Relaxed surfaces of SnSe2 (P-3m1)

Miller indices refer to the conventional cell with roughly a = 3.8 Å, c = 6.2 Å. A slab's termination, or an adsorbate's site, needn't be the most stable one. Unless it was free, the lattice is the bulk crystal's, which may come from another functional.

A (0001) slab (4 Se and 2 Sn atoms), relaxed in r2SCAN+rVV10:
6
Lattice="3.8255 0 0 -1.9127 3.313 0 0 0 23.6644" pbc="T T F"
Se 1.913 1.104 7.142
Sn 0 0 8.716
Se 0 2.209 10.291
Se 1.913 1.104 13.373
Sn 0 0 14.948
Se 0 2.209 16.522
